Relaxed surfaces of Fe6Ga2Al (C2/m)

Miller indices refer to the conventional cell with roughly a = 4.5 Å, b = 13.1 Å, c = 4.3 Å, beta = 117.7°. A slab's termination, or an adsorbate's site, needn't be the most stable one. Unless it was free, the lattice is the bulk crystal's, which may come from another functional.

A (010) slab (2 Al, 12 Fe and 4 Ga atoms, net moment 28 μB), relaxed in RPBE:
18
Lattice="4.3693 0 0 -2.1133 4.0242 0 0 0 25.2305" pbc="T T F"
Ga -1.057 2.012 6.883
Fe 1.109 0.643 7.191
Fe 1.147 3.381 7.191
Fe 3.294 0.606 9.275
Al 1.128 2.012 9.33
Fe -1.038 3.418 9.275
Ga -1.057 2.012 11.424
Fe 1.122 0.63 11.526
Fe 1.134 3.394 11.526
Fe 2.191 1.382 13.704
Fe 0.065 2.642 13.704
Ga 0 0 13.806
Al 2.185 0 15.9
Fe 0.019 1.406 15.955
Fe 2.237 2.618 15.955
Fe 2.203 1.369 18.039
Fe 0.053 2.655 18.039
Ga 0 0 18.348

A (010) slab with O added as an adsorbate (6 Al, 36 Fe, 12 Ga and 1 O atoms, net moment 84.9 μB), relaxed in RPBE with the first 27 atoms held:
55
Lattice="-6.4826 4.0242 0 -6.6253 -4.0242 0 0 0 25.2305" pbc="T T F"
Ga -7.682 -2.012 5.633
Ga -3.313 -2.012 5.633
Ga -5.426 2.012 5.633
Fe -9.848 -0.643 5.941
Fe -5.479 -0.643 5.941
Fe -1.109 -0.643 5.941
Fe -11.999 0.643 5.941
Fe -7.629 0.643 5.941
Fe -3.26 0.643 5.941
Fe -12.033 -0.606 8.025
Fe -7.663 -0.606 8.025
Fe -3.294 -0.606 8.025
Fe -9.814 0.606 8.025
Fe -5.445 0.606 8.025
Fe -1.075 0.606 8.025
Al -5.497 -2.012 8.08
Al -7.611 2.012 8.08
Al -3.241 2.012 8.08
Ga -7.682 -2.012 10.174
Ga -3.313 -2.012 10.174
Ga -5.426 2.012 10.174
Fe -9.86 -0.63 10.276
Fe -5.491 -0.63 10.276
Fe -1.122 -0.63 10.276
Fe -11.986 0.63 10.276
Fe -7.617 0.63 10.276
Fe -3.247 0.63 10.276
Fe -4.441 -2.638 12.438
Fe -6.565 -1.391 12.445
Fe -6.557 1.399 12.445
Fe -4.312 2.65 12.438
Fe -8.811 -2.642 12.473
Ga -4.381 0.006 12.54
Fe -8.68 2.653 12.472
Ga -8.741 0.004 12.565
Ga -0.009 0.005 12.56
Al -10.937 0.007 14.616
Al -6.559 0.004 14.602
Fe -6.634 -2.626 14.722
Fe -8.772 -1.402 14.724
Fe -4.384 -1.406 14.67
Al -2.206 0.005 14.714
Fe -8.73 1.413 14.722
Fe -4.35 1.418 14.671
Fe -6.527 2.636 14.723
Fe -4.364 -2.631 16.744
Fe -4.258 2.643 16.74
Fe -6.572 -1.319 16.753
Fe -6.535 1.331 16.754
Fe -8.749 -2.64 16.925
Ga -4.429 0.003 16.942
Fe -8.668 2.649 16.925
Ga -8.732 0.005 17.088
Ga -12.885 0.014 17.158
O -1.525 -0.014 18.075

A (010) slab with O added as an adsorbate (6 Al, 36 Fe, 12 Ga and 1 O atoms, net moment 84.7 μB), relaxed in RPBE with the first 27 atoms held:
55
Lattice="-6.4826 4.0242 0 -6.6253 -4.0242 0 0 0 25.2305" pbc="T T F"
Ga -7.682 -2.012 5.633
Ga -3.313 -2.012 5.633
Ga -5.426 2.012 5.633
Fe -9.848 -0.643 5.941
Fe -5.479 -0.643 5.941
Fe -1.109 -0.643 5.941
Fe -11.999 0.643 5.941
Fe -7.629 0.643 5.941
Fe -3.26 0.643 5.941
Fe -12.033 -0.606 8.025
Fe -7.663 -0.606 8.025
Fe -3.294 -0.606 8.025
Fe -9.814 0.606 8.025
Fe -5.445 0.606 8.025
Fe -1.075 0.606 8.025
Al -5.497 -2.012 8.08
Al -7.611 2.012 8.08
Al -3.241 2.012 8.08
Ga -7.682 -2.012 10.174
Ga -3.313 -2.012 10.174
Ga -5.426 2.012 10.174
Fe -9.86 -0.63 10.276
Fe -5.491 -0.63 10.276
Fe -1.122 -0.63 10.276
Fe -11.986 0.63 10.276
Fe -7.617 0.63 10.276
Fe -3.247 0.63 10.276
Fe -8.81 -2.641 12.438
Fe -8.666 2.639 12.441
Fe -4.306 2.643 12.438
Fe -4.44 -2.634 12.457
Fe -6.564 -1.38 12.476
Ga -8.744 0.004 12.541
Fe -6.55 1.38 12.468
Ga -6.627 -4.016 12.562
Ga -4.372 -0.011 12.552
Al -10.925 0.013 14.632
Al -2.201 -0.005 14.615
Fe -8.763 -1.409 14.666
Fe -4.401 -1.413 14.726
Al -6.569 -0.01 14.69
Fe -8.735 1.406 14.683
Fe -4.359 1.416 14.657
Fe -6.493 2.631 14.713
Fe -6.612 -2.627 14.754
Fe -8.732 -2.649 16.736
Fe -10.847 -1.38 16.726
Fe -6.448 1.353 16.801
Fe -8.646 2.639 16.758
Fe -6.509 -1.36 16.928
Fe -10.774 1.313 16.867
Ga -8.633 -0.003 17.032
Ga -4.264 0.06 17.004
Ga -6.529 3.868 17.22
O -5.726 -2.66 18.073

A (010) slab (6 Al, 36 Fe and 12 Ga atoms, net moment 84.4 μB), relaxed in RPBE with the first 27 atoms held:
54
Lattice="-6.4826 4.0242 0 -6.6253 -4.0242 0 0 0 25.2305" pbc="T T F"
Ga -7.682 -2.012 5.633
Ga -3.313 -2.012 5.633
Ga -5.426 2.012 5.633
Fe -9.848 -0.643 5.941
Fe -5.479 -0.643 5.941
Fe -1.109 -0.643 5.941
Fe -11.999 0.643 5.941
Fe -7.629 0.643 5.941
Fe -3.26 0.643 5.941
Fe -12.033 -0.606 8.025
Fe -7.663 -0.606 8.025
Fe -3.294 -0.606 8.025
Fe -9.814 0.606 8.025
Fe -5.445 0.606 8.025
Fe -1.075 0.606 8.025
Al -5.497 -2.012 8.08
Al -7.611 2.012 8.08
Al -3.241 2.012 8.08
Ga -7.682 -2.012 10.174
Ga -3.313 -2.012 10.174
Ga -5.426 2.012 10.174
Fe -9.86 -0.63 10.276
Fe -5.491 -0.63 10.276
Fe -1.122 -0.63 10.276
Fe -11.986 0.63 10.276
Fe -7.617 0.63 10.276
Fe -3.247 0.63 10.276
Fe -8.799 -2.645 12.452
Fe -4.43 -2.644 12.454
Fe -6.555 -1.384 12.452
Fe -6.543 1.38 12.452
Fe -8.668 2.641 12.452
Fe -4.298 2.64 12.453
Ga -13.103 -0.002 12.557
Ga -8.734 -0.002 12.557
Ga -4.365 -0.002 12.558
Al -10.902 -0.002 14.65
Al -6.536 -0.002 14.647
Fe -6.585 -2.622 14.703
Fe -8.738 -1.406 14.702
Fe -4.369 -1.407 14.705
Al -2.164 -0.002 14.65
Fe -8.701 1.403 14.702
Fe -4.332 1.403 14.705
Fe -6.48 2.618 14.703
Fe -8.767 -2.654 16.789
Fe -4.397 -2.657 16.794
Fe -6.546 -1.37 16.79
Fe -6.51 1.366 16.79
Fe -8.662 2.65 16.789
Fe -4.291 2.652 16.794
Ga -13.085 -0.002 17.086
Ga -8.713 -0.002 17.084
Ga -4.343 -0.002 17.091
